Relaxed structures: Ca4Al2N

Films of Ca4Al2N with (110) faces were cut to different thicknesses. Each has the bulk's composition, and bare surfaces. Indices refer to the conventional cell of the ordered crystal (I41/amd). The in-plane lattice was held at the bulk's, and all atoms relaxed.

Ca4Al2N (I41/amd), relaxed in PBEsol:
{"group": "I4_1/amd", "origin": 2, "cell": {"a": 4.791, "c": 28.385}, "sites": [["Al", "8e", 0, 0.25, 0.7808], ["Ca", "8e", 0, 0.25, 0.1256], ["Ca", "8e", 0, 0.25, 0.2929], ["N", "4b", 0, 0.25, 0.375]]}

Ca4Al2N (I41/amd), relaxed in r2SCAN+D3(BJ)-ATM:
{"group": "I4_1/amd", "origin": 2, "cell": {"a": 4.809, "c": 28.503}, "sites": [["Al", "8e", 0, 0.25, 0.2804], ["Ca", "8e", 0, 0.25, 0.1244], ["Ca", "8e", 0, 0.25, 0.7929], ["N", "4a", 0, 0.25, 0.875]]}

The (110) surface of Ca4Al2N (I41/amd), 5.1 Å film, relaxed in r2SCAN:
21
Lattice="6.8299 0 0 -3.4149 14.3425 0 0 0 16.3874" pbc="T T F"
Ca 5.032 5.164 5.923
Ca -1.617 9.179 5.923
Ca 1.69 0.099 6.53
Ca 1.724 14.243 6.53
N -1.707 7.171 6.602
Al 2.272 4.385 7.395
Al 1.143 9.957 7.395
N 0 0 8.194
Al 3.415 2.171 8.194
Ca 0 2.441 8.194
Ca 0 6.969 8.194
Ca 3.415 7.374 8.194
Ca 3.415 11.901 8.194
Al 0 12.172 8.194
Al 4.557 4.385 8.993
Al -1.143 9.957 8.993
N 1.707 7.171 9.786
Ca 5.139 0.099 9.857
Ca -1.724 14.243 9.857
Ca 1.798 5.164 10.464
Ca 1.617 9.179 10.464

The (110) surface of Ca4Al2N (I41/amd), 5.1 Å film, relaxed in PBEsol:
21
Lattice="6.7748 0 0 -3.3874 14.1923 0 0 0 16.3874" pbc="T T F"
Ca 5.004 5.096 5.945
Ca -1.617 9.096 5.945
Ca 1.676 0.079 6.537
Ca 1.712 14.114 6.537
N -1.694 7.096 6.621
Al 2.24 4.359 7.397
Al 1.147 9.833 7.397
N 0 0 8.194
Al 3.387 2.129 8.194
Ca 0 2.418 8.194
Ca 0 6.888 8.194
Ca 3.387 7.305 8.194
Ca 3.387 11.774 8.194
Al 0 12.064 8.194
Al 4.535 4.359 8.99
Al -1.147 9.833 8.99
N 1.694 7.096 9.766
Ca 5.099 0.079 9.85
Ca -1.712 14.114 9.85
Ca 1.771 5.096 10.443
Ca 1.617 9.096 10.443

The (110) surface of Ca4Al2N (I41/amd), 5.1 Å film, relaxed in r2SCAN+D3(BJ)-ATM:
21
Lattice="6.8012 0 0 -3.4006 14.2519 0 0 0 16.3874" pbc="T T F"
Ca 5.029 5.116 5.926
Ca -1.628 9.136 5.926
Ca 1.685 0.101 6.528
Ca 1.716 14.151 6.528
N -1.7 7.126 6.599
Al 2.259 4.363 7.383
Al 1.142 9.889 7.383
N 0 0 8.194
Al 3.401 2.159 8.194
Ca 0 2.428 8.194
Ca 0 6.925 8.194
Ca 3.401 7.327 8.194
Ca 3.401 11.823 8.194
Al 0 12.092 8.194
Al 4.542 4.363 9.004
Al -1.142 9.889 9.004
N 1.7 7.126 9.788
Ca 5.116 0.101 9.86
Ca -1.716 14.151 9.86
Ca 1.772 5.116 10.462
Ca 1.628 9.136 10.462

The (110) surface of Ca4Al2N (I41/amd), 6.8 Å film, relaxed in r2SCAN:
28
Lattice="6.8299 0 0 -3.4149 14.3425 0 0 0 18.0811" pbc="T T F"
Ca 5.045 5.041 6.032
Ca -1.63 9.301 6.032
Ca 1.711 0.389 6.648
N -1.707 7.171 6.607
Ca 1.704 13.953 6.648
Al 1.685 4.033 6.659
Al 1.73 10.309 6.659
Al 3.456 2.661 8.025
Ca 0.008 7.032 8.025
Ca 3.406 7.31 8.025
Al -0.041 11.681 8.025
N 0 0 8.098
Ca -0.281 2.366 8.301
Ca 3.696 11.976 8.301
Ca 1.988 4.805 9.78
Ca 1.427 9.537 9.78
N 1.707 7.171 9.983
Ca 1.699 0.139 10.056
Al 5.081 4.51 10.056
Al -1.666 9.833 10.056
Ca 1.716 14.204 10.056
Al 0.023 3.138 11.422
Ca -0.003 6.782 11.433
Ca 3.418 7.56 11.433
Al 3.392 11.204 11.422
N 3.415 0 11.474
Ca 3.492 2.13 12.049
Ca -0.077 12.212 12.049

The (110) surface of Ca4Al2N (I41/amd), 6.8 Å film, relaxed in PBEsol:
28
Lattice="6.7748 0 0 -3.3874 14.1923 0 0 0 18.0811" pbc="T T F"
Ca 5.003 4.973 6.086
Ca -1.615 9.22 6.086
N -1.694 7.096 6.621
Ca 1.704 0.365 6.657
Al 1.717 4.022 6.698
Al 1.67 10.17 6.698
Ca 1.684 13.828 6.657
Ca 0.006 6.975 8.036
Ca 3.381 7.217 8.036
N 0 0 8.083
Al 3.437 2.588 8.11
Al -0.049 11.604 8.11
Ca -0.251 2.345 8.298
Ca 3.638 11.847 8.298
Ca 1.944 4.751 9.783
Ca 1.443 9.442 9.783
Ca 1.688 0.121 10.045
Al 5.032 4.508 9.971
N 1.694 7.096 9.998
Al -1.644 9.684 9.971
Ca 1.7 14.072 10.045
Al -0.023 3.074 11.383
Ca -0.01 6.732 11.424
Ca 3.398 7.461 11.424
Al 3.411 11.118 11.383
N 3.387 0 11.46
Ca 3.466 2.124 11.995
Ca -0.078 12.069 11.995

The (110) surface of Ca4Al2N (I41/amd), 6.8 Å film, relaxed in r2SCAN+D3(BJ)-ATM:
28
Lattice="6.8012 0 0 -3.4006 14.2519 0 0 0 18.0811" pbc="T T F"
Ca 5.045 4.998 6.027
Ca -1.645 9.254 6.027
N -1.7 7.126 6.601
Ca 1.708 0.377 6.652
Al 1.69 4.013 6.657
Al 1.71 10.239 6.657
Ca 1.692 13.875 6.652
Al 3.449 2.642 8.035
Ca 0.009 7.009 8.024
Ca 3.391 7.243 8.024
Al -0.048 11.61 8.035
N 0 0 8.102
Ca -0.265 2.358 8.304
Ca 3.665 11.894 8.304
Ca 1.965 4.768 9.777
Ca 1.436 9.484 9.777
Al 5.053 4.484 10.046
N 1.7 7.126 9.979
Al -1.652 9.768 10.046
Ca 1.691 0.117 10.058
Ca 1.71 14.135 10.058
Al 0.01 3.113 11.424
Ca -0.008 6.749 11.429
Ca 3.408 7.503 11.429
Al 3.39 11.139 11.424
N 3.401 0 11.48
Ca 3.456 2.128 12.054
Ca -0.055 12.124 12.054

The (110) surface of Ca4Al2N (I41/amd), 8.5 Å film, relaxed in r2SCAN:
35
Lattice="6.8299 0 0 -3.4149 14.3425 0 0 0 19.7748" pbc="T T F"
Ca 5.17 5.056 6.105
Ca -1.755 9.287 6.105
Ca 1.697 0.567 6.572
N -1.707 7.171 6.637
Ca 1.718 13.776 6.572
Al 1.665 4.025 6.707
Al 1.75 10.317 6.707
N 0 0 8.058
Ca 0.008 7.173 8.111
Ca 3.407 7.17 8.111
Al 3.409 2.742 8.201
Al 0.006 11.6 8.201
Ca -0.375 2.346 8.275
Ca 3.79 11.996 8.275
Ca 1.707 0.225 9.887
Al 5.122 4.608 9.887
Ca 1.707 4.852 9.887
N 1.707 7.171 9.887
Ca 1.707 9.491 9.887
Al -1.707 9.734 9.887
Ca 1.707 14.117 9.887
Ca 3.79 2.346 11.5
Ca -0.375 11.996 11.5
Al 0.006 2.742 11.574
Al 3.409 11.6 11.574
N 3.415 0 11.717
Ca 0.008 7.17 11.664
Ca 3.407 7.173 11.664
Al 1.75 4.025 13.068
N -1.707 7.171 13.138
Al 1.665 10.317 13.068
Ca 1.718 0.567 13.203
Ca 1.697 13.776 13.203
Ca 5.075 5.056 13.67
Ca -1.66 9.287 13.67

The (110) surface of Ca4Al2N (I41/amd), 8.5 Å film, relaxed in PBEsol:
35
Lattice="6.7748 0 0 -3.3874 14.1923 0 0 0 19.7748" pbc="T T F"
Ca 5.108 4.99 6.144
Ca -1.721 9.203 6.144
Ca 1.683 0.546 6.585
Ca 1.704 13.646 6.585
Al 1.647 4.01 6.741
N -1.694 7.096 6.66
Al 1.741 10.182 6.741
N 0 0 8.06
Ca 0.011 7.088 8.124
Ca 3.376 7.104 8.124
Al 3.379 2.685 8.23
Al 0.009 11.507 8.23
Ca -0.369 2.327 8.288
Ca 3.756 11.865 8.288
Ca 1.694 0.22 9.887
Al 5.081 4.581 9.887
Ca 1.694 4.793 9.887
N 1.694 7.096 9.887
Ca 1.694 9.399 9.887
Al -1.694 9.611 9.887
Ca 1.694 13.972 9.887
Ca 3.756 2.327 11.487
Al 0.009 2.685 11.545
Al 3.379 11.507 11.545
Ca -0.369 11.865 11.487
N 3.387 0 11.715
Ca 0.011 7.104 11.651
Ca 3.376 7.088 11.651
Al 1.741 4.01 13.034
Al 1.647 10.182 13.034
N -1.694 7.096 13.115
Ca 1.704 0.546 13.19
Ca 1.683 13.646 13.19
Ca 5.054 4.99 13.631
Ca -1.667 9.203 13.631

The (110) surface of Ca4Al2N (I41/amd), 8.5 Å film, relaxed in r2SCAN+D3(BJ)-ATM:
35
Lattice="6.8012 0 0 -3.4006 14.2519 0 0 0 19.7748" pbc="T T F"
Ca 5.153 5.013 6.103
Ca -1.752 9.238 6.103
Ca 1.694 0.552 6.578
N -1.7 7.126 6.635
Ca 1.706 13.7 6.578
Al 1.667 4.009 6.711
Al 1.734 10.243 6.711
N 0 0 8.063
Ca 0.009 7.131 8.112
Ca 3.392 7.121 8.112
Al 3.399 2.718 8.205
Al 0.001 11.534 8.205
Ca -0.362 2.339 8.281
Ca 3.762 11.913 8.281
Ca 1.7 0.213 9.887
Al 5.101 4.584 9.887
Ca 1.7 4.816 9.887
N 1.7 7.126 9.887
Ca 1.7 9.436 9.887
Al -1.7 9.668 9.887
Ca 1.7 14.039 9.887
Ca 3.762 2.339 11.494
Ca -0.362 11.913 11.494
Al 0.001 2.718 11.57
Al 3.399 11.534 11.57
N 3.401 0 11.712
Ca 0.009 7.121 11.663
Ca 3.392 7.131 11.663
Al 1.734 4.009 13.064
N -1.7 7.126 13.14
Al 1.667 10.243 13.064
Ca 1.706 0.552 13.197
Ca 1.694 13.7 13.197
Ca 5.049 5.013 13.672
Ca -1.649 9.238 13.672
